Relaxed crystal structures

ErBO3 (R-3c), relaxed in r2SCAN:
{"group": "R-3c", "cell": {"a": 4.933, "c": 16.351}, "sites": [["Er", "6b", 0, 0, 0], ["B", "6a", 0, 0, 0.25], ["O", "18e", 0.2792, 0, 0.25]]}

KErSi2O6 (C2/c), relaxed in r2SCAN:
{"group": "C2/c", "cell": {"a": 10.145, "b": 9.705, "c": 5.397, "beta": 102.85}, "sites": [["K", "4e", 0, 0.3201, 0.25], ["Er", "4e", 0, 0.8864, 0.25], ["Si", "8f", 0.2826, 0.0831, 0.2161], ["O", "8f", 0.1187, 0.0721, 0.1438], ["O", "8f", 0.3502, 0.2317, 0.2735], ["O", "8f", 0.3371, 0.0113, -0.0227]]}

Ba2ErNbO6 (I4/m), relaxed in r2SCAN:
{"group": "I4/m", "cell": {"a": 5.945, "c": 8.434}, "sites": [["Ba", "4d", 0, 0.5, 0.25], ["Er", "2a", 0, 0, 0], ["Nb", "2b", 0, 0, 0.5], ["O", "4e", 0, 0, 0.263], ["O", "8h", 0.2438, 0.2824, 0]]}

ErBO3 (C2/c), relaxed in r2SCAN:
{"group": "C2/c", "cell": {"a": 11.212, "b": 6.484, "c": 9.479, "beta": 112.79}, "sites": [["Er", "4c", 0.25, 0.25, 0], ["Er", "8f", 0.0857, 0.2438, 0.4993], ["B", "4e", 0, 0.8255, 0.25], ["B", "8f", 0.1206, 0.4615, 0.2465], ["O", "4e", 0, 0.3636, 0.25], ["O", "8f", 0.0487, 0.0649, 0.8928], ["O", "8f", 0.1091, 0.3078, 0.748], ["O", "8f", 0.1258, 0.4076, 0.1011], ["O", "8f", 0.2235, 0.4064, 0.389]]}

K3Er2(PO4)3 (C2/c), relaxed in r2SCAN:
{"group": "C2/c", "cell": {"a": 16.071, "b": 9.384, "c": 9.527, "beta": 124.18}, "sites": [["K", "4d", 0.25, 0.25, 0.5], ["K", "8f", 0.8301, 0.0806, 0.7604], ["Er", "8f", 0.0946, 0.2579, 0.0433], ["P", "4e", 0, 0.0496, 0.25], ["P", "8f", 0.3458, 0.0947, 0.2342], ["O", "8f", 0.1523, 0.4341, 0.2328], ["O", "8f", 0.4333, 0.4521, 0.0945], ["O", "8f", 0.2534, 0.161, 0.2217], ["O", "8f", 0.3377, 0.121, 0.0678], ["O", "8f", 0.4409, 0.1702, 0.3792], ["O", "8f", 0.0672, 0.1434, 0.2207]]}

La4Er2O9 (C2/m), relaxed in HSEsol:
{"group": "C2/m", "cell": {"a": 14.599, "b": 3.588, "c": 8.942, "beta": 101.87}, "sites": [["La", "4i", 0.6332, 0, 0.4895], ["La", "4i", 0.6873, 0, 0.1344], ["Er", "4i", 0.9703, 0, 0.1815], ["O", "4i", 0.1199, 0, 0.2754], ["O", "4i", 0.8297, 0, 0.0415], ["O", "4i", 0.7868, 0, 0.383], ["O", "4i", 0.4679, 0, 0.3264], ["O", "2b", 0, 0.5, 0]]}

PrErO3 (Pnma), relaxed in r2SCAN:
{"group": "Pbnm", "cell": {"a": 5.787, "b": 6.033, "c": 8.411}, "sites": [["Pr", "4c", 0.9815, 0.0546, 0.25], ["Er", "4b", 0.5, 0, 0], ["O", "4c", 0.1295, 0.4421, 0.25], ["O", "8d", 0.6933, 0.3044, 0.0691]]}
